Relaxed structures: RaMoF6

In RaMoF6, one F atom in 18 was replaced by O, S or Cl. All runs used one cell of 24 atoms, in which the atoms and the lattice relaxed.

O substituting for F in RaMoF6 (R-3m), 1 in 18, spin-polarized, relaxed in r2SCAN (doubtful: the cells may differ in a second way, such as a distortion that only some of them made, so their differences needn't come from the stated change):
24
Lattice="-0.0097 0.0056 7.5105 7.6285 0.01 -0.0105 -3.8056 6.6115 0.0105" pbc="T T T"
F -0.081 2.892 0.008
F 1.277 5.246 0.008
Ra 7.502 0.083 0.084
F 5.097 1.472 0.1
F -1.416 5.232 0.14
Mo -0.039 4.437 1.238
F 1.348 3.636 2.328
F 1.318 0.79 2.52
Ra 3.873 2.178 2.525
F -1.333 3.611 2.477
F 3.798 5.085 2.52
F 0.029 5.971 2.477
F 6.354 0.746 2.663
Mo -3.644 6.518 3.858
O -2.417 5.81 4.781
F 2.508 2.967 4.914
F 0.005 1.52 4.954
Ra 0.107 4.353 4.98
F 2.509 5.857 4.954
F 3.841 0.649 5.138
F 5.182 2.971 5.138
Mo 3.794 2.224 6.268
F 2.409 1.472 7.392
F 3.752 3.799 7.392

O substituting for F in RaMoF6 (R-3m), 1 in 18, spin-polarized, relaxed in PBEsol (doubtful: the cells may differ in a second way, such as a distortion that only some of them made, so their differences needn't come from the stated change):
24
Lattice="-0.0381 0.022 7.4807 7.5974 -0.007 -0.0393 -3.8048 6.576 0.0393" pbc="T T T"
Ra 7.452 0.077 0.061
F 5.069 1.453 0.11
F -1.467 5.226 0.197
Mo -0.068 4.418 1.241
F 1.334 3.609 2.304
F 1.299 0.793 2.497
Ra 3.843 2.16 2.507
F -1.346 3.647 2.519
F 3.756 5.047 2.497
F -0.039 5.911 2.519
F 6.31 0.736 2.627
Mo -3.649 6.486 3.869
O -2.403 5.767 4.765
F 0.002 1.509 4.95
F 2.485 2.945 4.866
F 2.486 5.813 4.95
Ra 0.098 4.323 4.954
F 3.813 0.636 5.115
F 5.148 2.949 5.115
Mo 3.752 2.213 6.235
F 2.358 1.473 7.351
F 3.696 3.79 7.351
F -0.097 2.934 7.456
F 1.203 5.186 7.456

O substituting for F in RaMoF6 (R-3m), 1 in 18, spin-polarized, relaxed in HSE06 (doubtful: the cells may differ in a second way, such as a distortion that only some of them made, so their differences needn't come from the stated change):
24
Lattice="-0.021 0.0121 7.5773 7.6689 0.0114 -0.022 -3.8246 6.6471 0.022" pbc="T T T"
F -0.102 2.936 0.022
F 1.251 5.279 0.022
Ra 7.515 0.1 0.099
F 5.096 1.497 0.1
F -1.433 5.266 0.191
Mo -0.05 4.468 1.255
F 1.339 3.666 2.325
Ra 3.905 2.185 2.545
F -1.328 3.634 2.494
F 0.033 5.991 2.494
F 1.312 0.79 2.557
F 3.816 5.127 2.557
F 6.399 0.745 2.684
Mo -3.655 6.549 3.904
O -2.426 5.84 4.79
F 0.018 1.507 4.989
F 2.534 2.976 4.953
Ra 0.124 4.368 5.023
F 2.549 5.89 4.989
F 3.864 0.67 5.203
F 5.196 2.977 5.203
Mo 3.802 2.244 6.318
F 2.407 1.505 7.422
F 3.745 3.822 7.422

O substituting for F in RaMoF6 (R-3m), 1 in 18, spin-polarized, relaxed in r2SCAN0 (doubtful: the cells may differ in a second way, such as a distortion that only some of them made, so their differences needn't come from the stated change):
24
Lattice="-0.0124 0.0072 7.4993 7.5924 0.0078 -0.0133 -3.7895 6.5791 0.0133" pbc="T T T"
F -0.082 2.885 0.012
F 1.264 5.215 0.012
Ra 7.468 0.08 0.083
F 5.069 1.465 0.092
F -1.404 5.202 0.145
Mo -0.039 4.414 1.238
F 1.334 3.621 2.325
F 1.308 0.783 2.524
Ra 3.855 2.165 2.52
F -1.327 3.601 2.469
F 3.779 5.063 2.524
F 0.022 5.935 2.469
F 6.328 0.738 2.657
Mo -3.627 6.485 3.856
O -2.419 5.788 4.773
F 0.003 1.509 4.937
F 2.498 2.949 4.916
F 2.498 5.829 4.937
Ra 0.104 4.331 4.972
F 3.819 0.652 5.134
F 5.148 2.954 5.134
Mo 3.775 2.212 6.259
F 2.399 1.468 7.377
F 3.731 3.775 7.377

S substituting for F in RaMoF6 (R-3m), 1 in 18, spin-polarized, relaxed in r2SCAN (doubtful: the cells may differ in a second way, such as a distortion that only some of them made, so their differences needn't come from the stated change):
24
Lattice="-0.0146 0.0084 7.5783 7.8712 -0.1641 -0.0152 -4.0777 6.7346 0.0152" pbc="T T T"
Ra 7.648 -0.035 0.075
F 5.185 1.387 0.149
F -1.64 5.327 0.374
Mo -0.181 4.485 1.279
F 1.236 3.666 2.348
F 1.222 0.841 2.453
Ra 3.971 2.088 2.541
F 3.676 5.091 2.453
F 6.49 0.633 2.631
F -1.441 3.686 2.576
F -0.119 5.976 2.576
Mo -4.013 6.697 3.811
F -0.109 1.557 4.941
F 2.674 2.837 4.901
F 2.39 5.887 4.941
Ra 0.3 4.207 4.99
S -2.48 5.812 4.961
F 4.057 0.519 5.249
F 5.372 2.797 5.249
Mo 3.921 2.117 6.326
F 2.447 1.42 7.379
F 3.788 3.741 7.379
F -0.179 2.982 7.572
F 1.121 5.234 7.572

S substituting for F in RaMoF6 (R-3m), 1 in 18, spin-polarized, relaxed in PBEsol (doubtful: the cells may differ in a second way, such as a distortion that only some of them made, so their differences needn't come from the stated change):
24
Lattice="-0.0118 0.0068 7.5065 7.842 -0.1642 -0.0121 -4.0632 6.7092 0.0121" pbc="T T T"
Ra 7.63 -0.042 0.079
F 5.163 1.383 0.146
F -1.64 5.31 0.366
Mo -0.187 4.471 1.26
F 1.225 3.656 2.325
F 1.23 0.83 2.432
F 3.675 5.064 2.432
Ra 3.973 2.07 2.525
F -1.443 3.677 2.549
F -0.127 5.956 2.549
F 6.471 0.627 2.605
Mo -3.992 6.668 3.783
F 2.657 2.83 4.845
F -0.101 1.555 4.912
Ra 0.303 4.189 4.931
S -2.451 5.779 4.927
F 2.382 5.855 4.912
F 4.029 0.516 5.187
F 5.346 2.798 5.187
Mo 3.899 2.112 6.264
F 2.434 1.412 7.316
F 3.773 3.731 7.316
F -0.17 2.972 7.492
F 1.12 5.206 7.492

S substituting for F in RaMoF6 (R-3m), 1 in 18, spin-polarized, relaxed in r2SCAN0 (doubtful: the cells may differ in a second way, such as a distortion that only some of them made, so their differences needn't come from the stated change):
24
Lattice="-0.0173 0.01 7.5718 7.8372 -0.1645 -0.018 -4.061 6.705 0.018" pbc="T T T"
Ra 7.613 -0.035 0.082
F 5.156 1.383 0.143
F -1.621 5.296 0.369
Mo -0.179 4.463 1.279
F 1.223 3.654 2.347
F 1.209 0.832 2.46
Ra 3.951 2.079 2.535
F 3.66 5.077 2.46
F 6.47 0.625 2.629
F -1.432 3.671 2.566
F -0.119 5.945 2.566
Mo -3.996 6.668 3.817
F -0.111 1.552 4.923
F 2.667 2.82 4.904
F 2.377 5.861 4.923
Ra 0.299 4.188 4.988
S -2.48 5.792 4.956
F 4.033 0.521 5.25
F 5.342 2.787 5.25
Mo 3.902 2.107 6.319
F 2.441 1.421 7.371
F 3.766 3.716 7.371
F -0.183 2.975 7.572
F 1.108 5.212 7.572

Cl substituting for F in RaMoF6 (R-3m), 1 in 18, spin-polarized, relaxed in r2SCAN (doubtful):
24
Lattice="0.0661 -0.0382 7.6325 7.8217 -0.1014 0.0685 -3.9987 6.7231 -0.0685" pbc="T T T"
Ra 7.628 0.011 0.111
F 5.174 1.427 0.145
F -1.579 5.326 0.41
Mo -0.1 4.472 1.272
F 1.329 3.647 2.339
F 1.298 0.811 2.537
F 3.769 5.092 2.537
F 6.425 0.705 2.57
Ra 3.989 2.112 2.591
F -1.344 3.657 2.575
F -0.016 5.957 2.575
Mo 7.813 -0.096 3.786
F -0.017 1.54 4.904
F 2.481 5.867 4.904
F 2.701 2.855 4.99
Ra 0.285 4.25 5.009
Cl -2.413 5.808 5.109
F 4.117 0.538 5.306
F 5.416 2.787 5.306
Mo 3.97 2.122 6.399
F 2.526 1.405 7.482
F 3.869 3.731 7.482
F -0.051 2.939 7.601
F 1.252 5.196 7.601

Cl substituting for F in RaMoF6 (R-3m), 1 in 18, spin-polarized, relaxed in PBEsol (doubtful: the cells may differ in a second way, such as a distortion that only some of them made, so their differences needn't come from the stated change):
24
Lattice="0.0535 -0.0309 7.5614 7.7878 -0.0972 0.0552 -3.9781 6.6958 -0.0552" pbc="T T T"
Ra 7.593 0.015 0.112
F 5.142 1.43 0.138
F -1.575 5.308 0.416
Mo -0.102 4.458 1.261
F 1.323 3.635 2.308
F 6.397 0.706 2.537
F 1.31 0.808 2.512
F 3.765 5.06 2.512
Ra 3.982 2.1 2.576
F -1.342 3.649 2.555
F -0.021 5.937 2.555
Mo 7.786 -0.096 3.753
F -0.014 1.547 4.881
F 2.675 2.855 4.926
Ra 0.285 4.235 4.95
F 2.463 5.837 4.881
Cl -2.398 5.784 5.098
F 4.079 0.549 5.238
F 5.374 2.792 5.238
Mo 3.932 2.129 6.328
F 2.492 1.41 7.396
F 3.835 3.736 7.396
F -0.062 2.937 7.531
F 1.235 5.184 7.531

Cl substituting for F in RaMoF6 (R-3m), 1 in 18, spin-polarized, relaxed in HSE06 (doubtful: the cells may differ in a second way, such as a distortion that only some of them made, so their differences needn't come from the stated change):
24
Lattice="0.0682 -0.0394 7.7007 7.853 -0.0897 0.071 -4.0042 6.7561 -0.071" pbc="T T T"
Ra 7.647 0.029 0.118
F 5.166 1.461 0.149
F -1.567 5.349 0.434
Mo -0.092 4.497 1.276
F 1.324 3.68 2.344
F 6.485 0.7 2.594
F 1.307 0.795 2.586
Ra 4.032 2.116 2.62
F -1.325 3.682 2.581
F 3.814 5.137 2.586
F -0.003 5.973 2.581
Mo 7.852 -0.089 3.826
F -0.016 1.54 4.921
F 2.507 5.91 4.921
F 2.737 2.864 5.037
Ra 0.3 4.271 5.036
Cl -2.424 5.844 5.172
F 4.131 0.564 5.377
F 5.426 2.806 5.377
Mo 3.983 2.145 6.458
F 2.541 1.438 7.53
F 3.874 3.747 7.53
F -0.053 2.974 7.673
F 1.247 5.225 7.673
